Relaxed crystal structures

KCuV2O6 (C2/c), relaxed in r2SCAN:
{"group": "C2/c", "cell": {"a": 10.401, "b": 9.789, "c": 5.771, "beta": 109.89}, "sites": [["Cu", "4e", 0, 0.8928, 0.25], ["K", "4e", 0, 0.2952, 0.25], ["V", "8f", 0.2846, 0.0885, 0.1904], ["O", "8f", 0.1135, 0.084, 0.0946], ["O", "8f", 0.3455, 0.2446, 0.2698], ["O", "8f", 0.3469, 0.0129, -0.0349]]}

CuTa(BO3)2 (R-3), relaxed in r2SCAN:
{"group": "R-3", "cell": {"a": 4.789, "c": 15.036}, "sites": [["Cu", "3a", 0, 0, 0], ["Ta", "3b", 0, 0, 0.5], ["B", "6c", 0, 0, 0.2455], ["O", "18f", 0.2688, -0.0335, 0.2444]]}

CuNb(BO3)2 (R-3), relaxed in r2SCAN:
{"group": "R-3", "cell": {"a": 4.766, "c": 14.972}, "sites": [["Cu", "3a", 0, 0, 0], ["Nb", "3b", 0, 0, 0.5], ["B", "6c", 0, 0, 0.2467], ["O", "18f", 0.2737, -0.0278, 0.2455]]}

CuFeGe2O6 (C2/c), relaxed in r2SCAN:
{"group": "C2/c", "cell": {"a": 10.266, "b": 8.57, "c": 5.551, "beta": 109.94}, "sites": [["Fe", "4e", 0, 0.8997, 0.25], ["Cu", "4e", 0, 0.281, 0.25], ["Ge", "8f", 0.2831, 0.094, 0.2449], ["O", "8f", 0.1011, 0.0911, 0.1476], ["O", "8f", 0.3469, 0.2808, 0.2659], ["O", "8f", 0.3571, 0.9689, 0.0709]]}

Sr2CuReO6 (P21/c), relaxed in r2SCAN:
{"group": "P2_1/n", "cell": {"a": 5.676, "b": 5.749, "c": 7.752, "beta": 90}, "sites": [["Sr", "4e", 0.9954, 0.0395, 0.2489], ["Cu", "2c", 0, 0.5, 0], ["Re", "2b", 0.5, 0, 0], ["O", "4e", 0.0674, 0.4834, 0.2613], ["O", "4e", 0.6893, 0.2667, 0.0373], ["O", "4e", 0.766, 0.8075, 0.0343]]}
